Relaxed structures from a DFT study of a Ge dangling bond (backed by two Si and one Ge) near the interface of SiO2 on relaxed Si0.75Ge0.25(001)

They can include metastable forms and reference structures, such as a clean host or a free molecule. Learned potentials proposed many of the starting structures, and made any amorphous part.

A reaction's end (Ge24H5O72Si112, charge +1), relaxed in r2SCAN:
213
Lattice="10.9898 0 0 0 10.9898 0 0.0872 0.6446 30.3031" pbc="T T T"
H 2.73 8.352 0.039
O 10.637 5.251 0.138
O 10.911 0.377 0.3
O 5.28 9.129 0.438
O 3.503 10.959 0.384
Ge 6.602 1.214 0.543
Ge 1.725 7.326 0.544
Si 4.686 4.708 0.704
Si 6.564 6.268 0.718
Si 0.949 1.541 0.832
Si 9.859 10.199 0.776
Si 9.502 4.369 0.893
Si 5.766 8.232 1.727
Si 2.731 0.407 1.799
Si 5.588 2.912 1.938
Si 2.869 5.703 1.886
Si 0.104 8.503 1.919
Si 8.199 0.211 2.046
Si 10.817 2.971 2.192
Si 8.2 5.668 2.257
Si 4.205 7.104 3.234
Si 1.532 9.831 3.232
Si 4.142 1.616 3.265
Si 1.44 4.34 3.263
Si 9.682 7.155 3.316
Si 6.937 9.672 3.271
Si 9.52 1.553 3.482
Si 6.922 4.163 3.467
Ge 5.497 0.12 4.599
Si 2.853 8.462 4.637
Ge 0.061 0.144 4.664
Si 2.794 2.974 4.655
Ge 0.047 5.702 4.664
Ge 5.498 5.652 4.68
Si 8.333 8.458 4.72
Si 8.269 2.912 4.882
Ge 6.862 1.492 6.13
Ge 1.432 1.588 6.064
Si 4.123 4.302 6.095
Si 9.676 4.324 6.118
Ge 1.453 7.102 6.059
Ge 6.94 7.05 6.072
Si 4.154 9.792 6.072
Si 9.675 9.793 6.111
Si 2.804 0.178 7.443
Si 5.533 8.443 7.433
Si 5.492 2.929 7.463
Si 0.047 2.951 7.461
Si 2.786 5.683 7.455
Si 8.303 5.674 7.474
Si 0.046 8.438 7.471
Si 8.306 11.146 7.478
Si 4.134 1.57 8.819
Si 9.657 1.575 8.804
Si 1.427 4.301 8.808
Si 6.922 4.277 8.797
Si 4.155 7.075 8.786
Si 9.644 7.071 8.818
Si 1.44 9.796 8.812
Si 6.922 9.781 8.803
Si 8.309 2.94 10.169
Si 2.799 2.958 10.175
Ge 11 5.649 10.18
Ge 5.514 5.665 10.157
Si 2.814 8.436 10.175
Si 8.275 8.442 10.17
Ge 0.041 11.17 10.191
Ge 5.535 11.17 10.18
Si 9.62 9.787 11.549
Ge 1.446 1.606 11.604
Ge 6.944 1.594 11.6
Si 4.141 4.303 11.569
Si 9.633 4.276 11.589
Ge 1.431 7.04 11.569
Ge 6.904 7.068 11.577
Si 4.169 9.785 11.568
Si 5.548 3.018 12.945
Si 8.271 5.655 12.929
Si 10.963 8.4 12.881
Si 2.854 11.178 12.93
Si 11.025 2.972 12.99
Si 2.782 5.627 12.971
Si 5.497 8.427 12.969
Si 8.317 11.159 12.96
Si 1.382 9.78 14.129
Si 4.258 1.59 14.275
Si 9.64 1.609 14.312
Si 9.645 6.986 14.272
Si 4.076 7.059 14.307
Si 6.957 9.746 14.283
Si 1.42 4.293 14.401
Si 6.867 4.412 14.354
Si 8.274 3.023 15.626
Si 2.633 8.42 15.573
Si 8.327 8.377 15.635
Ge 0.044 11.136 15.611
Si 2.841 2.876 15.693
Ge 5.672 11.178 15.664
Ge 0.048 5.726 15.799
Ge 5.466 5.831 15.787
Si 2.035 0.849 16.679
Ge 3.75 10.138 16.727
Si 10.115 9.324 16.832
Si 7.114 1.578 17.009
Si 0.868 7.685 16.968
Si 4.205 4.246 17.065
Si 6.888 7.264 17.145
Ge 9.732 4.147 17.167
H 10.741 3.08 17.622
O 8.352 0.964 17.931
O 7.516 6.131 18.123
Si 5.457 2.626 18.249
O 3.25 5.028 18.191
O 6.328 8.424 18.184
H 3.883 9.792 18.201
O 9.756 9.774 18.39
O 1.808 0.645 18.591
O 4.285 1.495 18.63
O 1.08 7.587 18.622
H 0.89 0.748 18.904
Si 8.71 5.405 18.929
Si 8.846 10.926 19.072
O 0.842 5.098 19.314
O 2.171 2.936 19.421
Si 2.333 4.529 19.427
Si 2.953 1.557 19.502
O 9.729 6.562 19.47
O 5.982 3.119 19.699
Si 0.343 6.599 19.676
Si 6.472 9.06 19.67
O 7.508 10.302 19.72
O 9.811 0.696 20.165
O 8.036 4.674 20.214
O 5.018 9.593 20.184
Si 6.58 4.193 20.739
O 5.524 5.412 20.829
O 6.993 7.975 20.765
O 2.964 4.902 20.851
O 3.782 7.382 20.866
O 3.203 1.082 20.993
O 0.762 6.91 21.194
Si 4.101 5.892 21.409
Si 4.202 8.851 21.387
Si 10.287 11.303 21.688
O 2.882 9.66 21.831
O 9.961 9.735 21.845
O 0.894 0.494 21.9
O 6.736 3.438 22.141
Si 2.466 11.193 22.15
Si 6.745 8.016 22.377
O 5.267 8.668 22.613
O 9.477 1.159 22.785
Si 0.436 6.64 22.755
O 6.867 6.522 22.946
O 4.036 5.854 23.013
O 10.933 5.146 23.134
O 10.109 7.487 23.102
O 7.837 8.926 23.126
Si 9.446 8.932 23.147
O 2.986 0.584 23.616
O 1.75 6.998 23.635
Si 6.344 3.083 23.666
O 4.989 2.225 23.751
Si 9.071 1.835 24.206
O 7.502 2.143 24.248
Si 3.099 6.33 24.253
O 9.919 3.174 24.368
Si 10.046 4.763 24.445
Si 7.048 5.863 24.418
O 6.211 4.476 24.483
O 9.936 9.574 24.506
O 8.606 5.488 24.553
Si 3.94 1.393 24.656
O 2.777 5.033 25.14
O 3.899 7.406 25.15
O 3.012 2.448 25.437
O 9.368 0.901 25.476
O 6.494 6.94 25.501
O 4.67 11.433 25.749
O 10.843 5.17 25.781
Si 10.082 10.491 25.793
O 0.678 10.686 26.013
Si 3.149 3.868 26.183
Si 5.13 7.519 26.208
O 5.232 9.059 26.693
O 4.606 4.055 26.853
O 9.415 9.797 27.094
Si 4.5 10.464 27.056
O 2.915 10.253 27.298
O 2.156 3.897 27.428
Si 10.576 5.125 27.368
Si 1.441 10.862 27.43
O 4.862 6.593 27.505
O 9.079 5.65 27.704
O 1.378 1.427 27.804
O 10.713 3.604 27.958
Si 5.14 5.068 27.994
O 0.667 6.145 28.031
O 6.71 4.707 28.112
Si 1.181 2.947 28.27
O 0.621 10.005 28.529
O 5.071 11.093 28.451
Si 10.053 9.522 28.556
Si 7.949 5.434 28.837
O 10.083 7.978 28.979
O 4.435 4.905 29.442
Si 0.313 6.972 29.385
O 7.373 6.815 29.507
H 7.403 2.391 29.615
O 9.234 10.333 29.684
O 1.55 3.033 29.832
O 8.563 4.485 30.016
Si 5.066 11.229 30.091

A reaction's end (Ge24H5O72Si112, charge +1), relaxed in r2SCAN:
213
Lattice="10.9898 0 0 0 10.9898 0 0.0872 0.6446 30.3031" pbc="T T T"
H 2.737 8.348 0.037
O 10.65 5.239 0.137
O 10.915 0.373 0.302
O 5.285 9.13 0.433
O 3.509 10.959 0.381
Ge 6.607 1.211 0.538
Ge 1.731 7.321 0.541
Si 4.69 4.707 0.702
Si 6.567 6.268 0.717
Si 0.953 1.539 0.83
Si 9.863 10.195 0.775
Si 9.507 4.366 0.89
Si 5.771 8.233 1.722
Si 2.737 0.407 1.796
Si 5.596 2.91 1.933
Si 2.875 5.701 1.885
Si 0.112 8.501 1.916
Si 8.204 0.209 2.044
Si 10.822 2.968 2.191
Si 8.207 5.668 2.253
Si 4.212 7.103 3.231
Si 1.54 9.828 3.229
Si 4.151 1.613 3.262
Si 1.447 4.337 3.262
Si 9.69 7.153 3.314
Si 6.944 9.669 3.269
Si 9.526 1.549 3.481
Si 6.931 4.161 3.462
Ge 5.506 0.118 4.597
Si 2.861 8.46 4.634
Ge 0.07 0.141 4.661
Si 2.803 2.972 4.653
Ge 0.055 5.7 4.662
Ge 5.507 5.65 4.676
Si 8.341 8.456 4.717
Si 8.277 2.91 4.88
Ge 6.872 1.489 6.128
Ge 1.443 1.584 6.062
Si 4.133 4.299 6.093
Si 9.686 4.321 6.116
Ge 6.95 7.047 6.07
Ge 1.464 7.099 6.057
Si 4.164 9.788 6.07
Si 9.685 9.79 6.109
Si 2.816 0.174 7.442
Si 5.544 8.44 7.432
Si 0.059 2.947 7.458
Si 5.502 2.926 7.461
Si 2.798 5.681 7.453
Si 8.313 5.671 7.473
Si 0.057 8.435 7.469
Si 8.317 11.143 7.477
Si 4.147 1.564 8.818
Si 9.67 1.57 8.803
Si 1.44 4.296 8.805
Si 6.934 4.272 8.796
Si 4.167 7.072 8.785
Si 9.657 7.067 8.816
Si 1.455 9.79 8.812
Si 6.933 9.778 8.802
Si 8.321 2.934 10.168
Si 2.812 2.952 10.173
Ge 11.016 5.645 10.177
Ge 5.526 5.66 10.157
Si 2.829 8.431 10.179
Si 8.289 8.439 10.168
Ge 0.058 11.167 10.19
Ge 5.547 11.165 10.182
Si 9.637 9.781 11.546
Ge 1.467 1.598 11.606
Ge 6.96 1.589 11.6
Si 4.154 4.296 11.569
Si 9.651 4.269 11.585
Ge 1.446 7.029 11.571
Ge 6.917 7.066 11.573
Si 4.181 9.781 11.573
Si 5.553 3.001 12.946
Si 8.292 5.651 12.922
Si 10.99 8.403 12.879
Si 2.871 11.176 12.942
Si 0.051 2.967 12.988
Si 2.794 5.614 12.976
Si 5.512 8.42 12.97
Si 8.334 11.152 12.958
Si 1.392 9.782 14.136
Si 4.267 1.591 14.292
Si 9.69 1.576 14.309
Si 6.87 4.426 14.337
Si 4.089 7.047 14.304
Si 9.65 6.996 14.263
Si 6.978 9.741 14.278
Si 1.462 4.244 14.41
Si 8.242 2.955 15.582
Si 2.661 8.422 15.563
Si 8.346 8.384 15.645
Ge 0.095 11.135 15.639
Si 2.845 2.82 15.745
Ge 5.688 11.162 15.655
Ge 0.127 5.766 15.78
Ge 5.468 5.818 15.794
Ge 3.768 10.139 16.717
Si 2.035 0.811 16.845
Si 10.118 9.349 16.857
Si 7.101 1.562 17.029
Ge 9.524 4.384 17.026
Si 0.898 7.732 16.988
Si 4.207 4.238 17.079
Si 6.873 7.286 17.133
H 10.603 2.591 17.642
O 8.381 0.992 17.922
H 10.961 3.083 18.104
O 7.529 6.15 18.113
O 3.258 5.07 18.178
O 6.309 8.416 18.187
H 3.949 9.745 18.17
Si 5.467 2.633 18.285
O 9.716 9.768 18.406
O 1.845 0.671 18.508
O 1.123 7.6 18.633
O 4.333 1.526 18.716
Si 8.692 5.492 19.008
Si 8.835 10.945 19.085
O 0.836 5.105 19.274
Si 2.881 1.516 19.433
O 2.19 2.962 19.367
Si 2.341 4.538 19.406
O 9.757 6.62 19.463
O 6.135 3.154 19.665
Si 0.376 6.613 19.677
Si 6.447 9.08 19.666
O 7.46 10.333 19.676
O 9.72 0.723 20.215
O 4.993 9.6 20.182
O 8.058 4.779 20.303
Si 6.598 4.218 20.771
O 2.937 4.927 20.84
O 5.502 5.398 20.829
O 6.987 8.002 20.763
O 3.777 7.39 20.867
O 3.109 1.088 20.956
O 0.775 6.892 21.201
Si 4.082 5.899 21.408
Si 4.177 8.867 21.389
Si 10.246 11.306 21.704
O 2.854 9.663 21.834
O 9.922 9.731 21.839
O 0.84 0.484 21.974
Si 2.424 11.204 22.131
O 6.745 3.448 22.163
Si 6.727 8.029 22.376
O 5.251 8.681 22.61
O 9.423 1.141 22.814
Si 0.428 6.634 22.762
O 6.846 6.527 22.934
O 4.018 5.853 23.011
O 10.92 5.14 23.132
O 10.099 7.485 23.091
O 7.821 8.917 23.146
Si 9.431 8.93 23.147
O 2.983 0.593 23.591
Si 6.334 3.094 23.686
O 1.735 6.993 23.65
O 4.981 2.236 23.753
Si 9.051 1.831 24.231
O 7.487 2.168 24.296
Si 3.09 6.328 24.258
O 9.913 3.165 24.38
Si 10.033 4.755 24.443
Si 7.037 5.873 24.409
O 6.186 4.495 24.488
O 8.592 5.482 24.538
O 9.928 9.568 24.507
Si 3.926 1.391 24.64
O 2.776 5.031 25.146
O 3.894 7.405 25.149
O 3.003 2.442 25.436
O 9.351 0.893 25.499
O 6.495 6.956 25.493
O 4.657 11.428 25.736
O 10.831 5.176 25.776
Si 10.072 10.482 25.795
O 0.668 10.681 26.016
Si 3.147 3.86 26.182
Si 5.128 7.521 26.204
O 5.223 9.059 26.695
O 4.603 4.044 26.857
Si 4.493 10.468 27.047
O 9.413 9.778 27.097
O 2.909 10.257 27.301
O 2.153 3.893 27.427
Si 10.573 5.128 27.363
Si 1.433 10.86 27.429
O 4.865 6.587 27.497
O 9.077 5.655 27.704
O 1.363 1.425 27.806
O 10.708 3.608 27.956
Si 5.14 5.064 27.989
O 0.666 6.148 28.025
O 6.71 4.704 28.112
Si 1.174 2.947 28.267
O 5.07 11.096 28.443
O 0.619 9.999 28.531
Si 10.051 9.514 28.558
Si 7.948 5.434 28.835
O 10.083 7.972 28.995
O 4.437 4.907 29.441
Si 0.317 6.966 29.384
O 7.372 6.814 29.506
H 7.412 2.391 29.614
O 9.234 10.329 29.686
O 1.547 3.033 29.83
O 8.566 4.486 30.014
Si 5.07 11.229 30.081

A reaction's end (Ge24H5O72Si112, charge +1), relaxed in HSE06:
213
Lattice="10.9898 0 0 0 10.9898 0 0.0872 0.6446 30.3031" pbc="T T T"
H 2.724 8.34 0.055
O 10.616 5.26 0.162
O 10.91 0.357 0.332
O 5.289 9.116 0.441
O 3.512 10.939 0.412
Ge 6.601 1.204 0.553
Ge 1.718 7.316 0.567
Si 4.685 4.712 0.73
Si 0.95 1.524 0.839
Si 6.564 6.261 0.754
Si 9.858 10.183 0.801
Si 9.495 4.365 0.918
Si 5.763 8.23 1.739
Si 2.731 0.398 1.813
Si 5.586 2.904 1.946
Si 2.867 5.698 1.908
Si 0.101 8.493 1.942
Si 8.197 0.204 2.059
Si 10.824 2.964 2.196
Si 8.199 5.659 2.285
Si 4.201 7.106 3.243
Si 1.532 9.825 3.244
Si 4.139 1.612 3.274
Si 1.441 4.33 3.277
Si 9.68 7.149 3.335
Si 6.937 9.665 3.281
Si 9.52 1.55 3.486
Si 6.917 4.149 3.478
Ge 5.496 0.114 4.603
Si 2.853 8.459 4.646
Ge 0.059 0.139 4.669
Si 2.795 2.968 4.665
Ge 5.495 5.647 4.683
Ge 0.046 5.693 4.673
Si 8.33 8.453 4.731
Si 8.269 2.904 4.888
Ge 6.862 1.483 6.134
Ge 1.432 1.58 6.07
Si 4.123 4.296 6.101
Si 9.675 4.316 6.123
Ge 6.938 7.042 6.078
Ge 1.454 7.095 6.064
Si 4.154 9.786 6.078
Si 9.675 9.788 6.117
Si 2.806 0.17 7.446
Si 5.532 8.437 7.435
Si 0.047 2.945 7.462
Si 5.493 2.923 7.463
Si 2.788 5.676 7.458
Si 8.303 5.665 7.476
Si 0.046 8.432 7.473
Si 8.308 11.138 7.482
Si 4.136 1.562 8.816
Si 9.658 1.569 8.802
Si 1.431 4.29 8.805
Si 6.924 4.268 8.795
Si 4.154 7.071 8.786
Si 9.645 7.063 8.814
Si 1.445 9.786 8.811
Si 6.923 9.772 8.801
Si 2.802 2.947 10.17
Si 8.31 2.932 10.165
Ge 11.005 5.64 10.172
Ge 5.514 5.657 10.151
Si 2.817 8.429 10.177
Si 8.277 8.432 10.162
Ge 0.047 11.165 10.184
Ge 5.537 11.162 10.178
Si 9.625 9.778 11.531
Ge 1.455 1.593 11.602
Ge 6.947 1.586 11.595
Si 4.143 4.291 11.56
Si 9.64 4.264 11.581
Ge 1.433 7.028 11.565
Ge 6.905 7.06 11.569
Si 4.17 9.779 11.568
Si 5.544 3.005 12.938
Si 8.281 5.647 12.913
Si 10.97 8.402 12.864
Si 8.325 11.145 12.942
Si 2.859 11.169 12.936
Si 0.04 2.961 12.981
Si 2.782 5.607 12.96
Si 5.501 8.419 12.961
Si 1.376 9.774 14.124
Si 9.637 7.001 14.245
Si 4.254 1.592 14.277
Si 9.668 1.569 14.294
Si 6.877 4.403 14.33
Si 4.077 7.042 14.284
Si 6.969 9.741 14.265
Si 1.436 4.262 14.395
Si 2.644 8.412 15.544
Si 8.261 2.961 15.576
Si 8.338 8.384 15.63
Ge 0.081 11.131 15.616
Ge 5.675 11.166 15.639
Si 2.817 2.823 15.711
Ge 0.054 5.74 15.743
Ge 5.479 5.822 15.759
Ge 3.744 10.141 16.689
Si 2.014 0.821 16.817
Si 10.12 9.339 16.84
Si 0.872 7.686 16.931
Si 7.121 1.551 17.002
Si 4.227 4.211 17.01
Ge 9.667 4.187 17.081
Si 6.866 7.292 17.121
H 10.741 3.227 17.704
O 8.372 0.957 17.91
O 7.494 6.18 18.128
H 3.919 9.74 18.146
Si 5.463 2.603 18.232
O 3.311 5.05 18.171
O 6.296 8.433 18.168
O 9.732 9.75 18.397
O 1.83 0.7 18.488
O 4.339 1.469 18.622
O 1.113 7.486 18.597
H 0.332 4.401 18.762
Si 8.654 5.396 18.892
Si 8.849 10.928 19.07
O 0.889 5.003 19.316
Si 2.927 1.46 19.398
O 2.29 2.943 19.428
Si 2.516 4.489 19.43
O 9.751 6.479 19.454
Si 6.451 9.079 19.648
O 5.972 3.158 19.665
Si 0.33 6.613 19.674
O 7.486 10.31 19.679
O 9.732 0.705 20.202
O 8.021 4.675 20.195
O 5.005 9.613 20.175
Si 6.574 4.18 20.736
O 6.975 8 20.75
O 3.187 1.035 20.915
O 2.954 4.999 20.856
O 5.521 5.397 20.873
O 3.818 7.414 20.906
O 0.782 6.795 21.181
Si 4.213 8.9 21.404
Si 4.128 5.936 21.453
Si 10.296 11.337 21.685
O 0.893 0.541 21.912
O 2.879 9.669 21.859
O 10.017 9.765 21.883
O 6.755 3.409 22.122
Si 2.463 11.22 22.114
Si 6.754 8.06 22.363
O 5.292 8.732 22.617
O 9.495 1.192 22.792
Si 0.429 6.609 22.764
O 6.861 6.569 22.944
O 4.024 5.865 23.046
O 10.112 7.484 23.023
Si 9.469 8.936 23.144
O 7.864 8.955 23.092
O 10.916 5.131 23.164
O 2.996 0.631 23.575
O 1.736 6.989 23.632
O 5.011 2.224 23.747
Si 6.362 3.078 23.653
Si 9.078 1.831 24.217
O 7.513 2.149 24.255
Si 3.08 6.339 24.281
O 9.905 3.176 24.431
O 6.221 4.486 24.441
Si 7.039 5.883 24.403
Si 10.025 4.764 24.48
O 8.596 5.511 24.545
Si 3.945 1.405 24.639
O 9.926 9.484 24.553
O 2.753 5.047 25.163
O 3.874 7.416 25.175
O 3.038 2.473 25.422
O 9.362 0.857 25.455
O 6.468 6.941 25.492
O 4.648 11.437 25.744
O 10.814 5.194 25.807
Si 10.07 10.454 25.801
O 0.665 10.652 26.013
Si 3.148 3.877 26.194
Si 5.121 7.531 26.216
O 5.226 9.073 26.685
O 4.596 4.094 26.867
O 9.402 9.801 27.119
Si 4.489 10.473 27.054
O 2.906 10.253 27.296
O 2.152 3.874 27.432
Si 10.563 5.12 27.395
Si 1.428 10.848 27.424
O 4.873 6.617 27.521
O 9.07 5.639 27.741
O 1.353 1.415 27.777
O 10.707 3.593 27.957
Si 5.136 5.094 28.017
O 6.698 4.714 28.143
O 0.661 6.127 28.062
Si 1.169 2.927 28.265
O 0.618 10.001 28.534
O 5.055 11.088 28.456
Si 10.052 9.519 28.571
Si 7.941 5.428 28.872
O 10.088 7.974 28.98
Si 0.304 6.965 29.405
O 4.43 4.939 29.462
O 7.371 6.806 29.546
H 7.402 2.384 29.624
O 9.24 10.319 29.709
O 1.539 2.995 29.825
O 8.555 4.477 30.046
Si 5.065 11.215 30.098

A reaction's end (Ge24H5O72Si112, charge +1), relaxed in HSE06:
213
Lattice="10.9898 0 0 0 10.9898 0 0.0872 0.6446 30.3031" pbc="T T T"
H 2.727 8.341 0.054
O 10.619 5.266 0.164
O 10.913 0.356 0.338
O 5.292 9.118 0.444
O 3.518 10.941 0.41
Ge 6.606 1.203 0.55
Ge 1.72 7.315 0.559
Si 4.688 4.712 0.728
Si 0.953 1.525 0.834
Si 6.567 6.26 0.752
Si 9.861 10.182 0.806
Si 9.498 4.368 0.915
Si 5.769 8.23 1.739
Si 2.736 0.401 1.81
Si 5.592 2.904 1.944
Si 2.87 5.701 1.905
Si 0.108 8.492 1.942
Si 8.201 0.206 2.061
Si 10.829 2.966 2.193
Si 8.204 5.66 2.285
Si 4.206 7.107 3.242
Si 1.538 9.826 3.243
Si 4.145 1.614 3.273
Si 1.446 4.332 3.275
Si 9.685 7.15 3.335
Si 6.942 9.665 3.283
Si 9.526 1.553 3.485
Si 6.922 4.15 3.477
Ge 5.502 0.115 4.603
Si 2.86 8.462 4.646
Ge 0.066 0.141 4.667
Si 2.802 2.97 4.664
Ge 5.5 5.648 4.682
Ge 0.052 5.694 4.673
Si 8.337 8.454 4.731
Si 8.276 2.907 4.888
Ge 6.869 1.485 6.134
Ge 1.439 1.582 6.069
Si 4.129 4.298 6.101
Si 9.682 4.318 6.125
Ge 6.945 7.043 6.077
Ge 1.461 7.097 6.064
Si 4.162 9.788 6.079
Si 9.683 9.791 6.116
Si 2.814 0.173 7.447
Si 5.541 8.439 7.436
Si 0.055 2.946 7.463
Si 5.5 2.926 7.463
Si 2.796 5.679 7.459
Si 8.311 5.668 7.477
Si 0.054 8.436 7.473
Si 8.316 11.14 7.482
Si 4.144 1.565 8.818
Si 9.667 1.57 8.803
Si 1.438 4.294 8.805
Si 6.933 4.27 8.796
Si 4.164 7.073 8.787
Si 9.653 7.067 8.816
Si 1.454 9.789 8.812
Si 6.931 9.774 8.802
Si 8.32 2.934 10.165
Si 2.81 2.952 10.171
Ge 11.014 5.645 10.174
Ge 5.525 5.66 10.153
Si 2.827 8.431 10.177
Si 8.286 8.437 10.166
Ge 0.057 11.167 10.187
Ge 5.546 11.164 10.179
Si 9.636 9.781 11.538
Ge 1.466 1.597 11.605
Ge 6.959 1.589 11.595
Si 4.152 4.295 11.563
Si 9.648 4.269 11.58
Ge 1.444 7.03 11.568
Ge 6.914 7.065 11.573
Si 4.179 9.781 11.569
Si 5.551 3.003 12.936
Si 8.292 5.648 12.917
Si 10.986 8.406 12.87
Si 8.335 11.15 12.946
Si 2.873 11.174 12.938
Si 0.049 2.971 12.98
Si 2.795 5.613 12.968
Si 5.508 8.422 12.965
Si 1.393 9.78 14.127
Si 4.268 1.593 14.281
Si 9.688 1.575 14.294
Si 6.869 4.419 14.326
Si 4.086 7.048 14.297
Si 9.651 6.999 14.251
Si 6.98 9.741 14.264
Si 1.462 4.246 14.398
Si 8.238 2.945 15.566
Si 2.654 8.422 15.555
Si 8.347 8.386 15.627
Ge 0.098 11.138 15.62
Ge 5.692 11.166 15.639
Si 2.846 2.822 15.727
Ge 0.13 5.774 15.755
Ge 5.47 5.816 15.778
Ge 3.77 10.142 16.697
Si 2.04 0.816 16.824
Si 10.118 9.354 16.838
Si 7.102 1.561 17.024
Ge 9.533 4.375 17.009
Si 0.889 7.734 16.979
Si 4.206 4.235 17.061
Si 6.884 7.277 17.113
H 10.634 2.664 17.553
O 8.37 0.998 17.932
H 10.93 3.159 18.066
O 7.566 6.136 18.064
O 3.268 5.061 18.167
O 6.318 8.39 18.18
H 3.955 9.748 18.152
Si 5.46 2.632 18.264
O 9.717 9.779 18.382
O 1.845 0.685 18.484
O 1.101 7.591 18.623
O 4.327 1.519 18.674
Si 8.696 5.471 18.991
Si 8.834 10.94 19.079
O 0.85 5.099 19.261
Si 2.888 1.515 19.41
O 2.204 2.963 19.362
Si 2.356 4.537 19.397
O 9.758 6.585 19.469
O 6.094 3.155 19.655
Si 0.375 6.597 19.672
Si 6.453 9.06 19.653
O 7.468 10.309 19.662
O 9.718 0.707 20.215
O 4.998 9.58 20.16
O 8.039 4.752 20.266
Si 6.586 4.2 20.76
O 2.946 4.932 20.828
O 6.986 7.989 20.755
O 3.132 1.085 20.929
O 5.503 5.388 20.852
O 3.787 7.388 20.885
O 0.77 6.873 21.197
Si 4.084 5.895 21.419
Si 4.19 8.869 21.383
Si 10.271 11.321 21.702
O 2.877 9.677 21.828
O 0.867 0.503 21.94
O 9.957 9.754 21.878
O 6.753 3.424 22.143
Si 2.447 11.218 22.113
Si 6.733 8.033 22.366
O 5.266 8.698 22.599
O 9.474 1.177 22.81
Si 0.431 6.639 22.762
O 6.841 6.54 22.941
O 4.004 5.842 23.019
O 10.114 7.501 23.088
O 7.83 8.925 23.116
O 10.919 5.154 23.151
Si 9.437 8.937 23.159
O 2.994 0.615 23.574
O 1.738 6.998 23.646
Si 6.357 3.079 23.671
O 5.013 2.213 23.751
Si 9.079 1.844 24.229
O 7.512 2.157 24.277
Si 3.083 6.328 24.264
O 9.914 3.189 24.399
Si 7.035 5.875 24.407
O 6.21 4.482 24.467
Si 10.03 4.777 24.46
O 8.592 5.506 24.541
O 9.876 9.542 24.549
Si 3.941 1.394 24.635
O 2.764 5.041 25.16
O 3.891 7.401 25.155
O 3.035 2.463 25.422
O 9.383 0.905 25.491
O 6.48 6.942 25.496
O 4.643 11.427 25.743
O 10.812 5.195 25.799
Si 10.061 10.48 25.811
O 0.663 10.636 26.016
Si 3.148 3.869 26.188
Si 5.123 7.522 26.208
O 5.22 9.062 26.687
O 4.593 4.075 26.876
O 9.394 9.82 27.128
Si 4.486 10.464 27.053
O 2.905 10.249 27.305
O 2.145 3.871 27.423
Si 10.56 5.119 27.385
Si 1.426 10.843 27.424
O 4.871 6.606 27.513
O 9.068 5.639 27.738
O 1.344 1.411 27.773
O 10.702 3.594 27.953
Si 5.133 5.085 28.014
O 6.696 4.708 28.148
O 0.657 6.124 28.058
Si 1.163 2.925 28.256
O 0.616 10.002 28.541
O 5.058 11.082 28.454
Si 10.049 9.523 28.573
Si 7.94 5.427 28.869
O 10.085 7.976 28.976
Si 0.302 6.966 29.397
O 4.43 4.939 29.464
O 7.372 6.805 29.545
H 7.412 2.385 29.625
O 9.239 10.314 29.719
O 1.536 2.994 29.817
O 8.557 4.479 30.046
Si 5.069 11.213 30.094
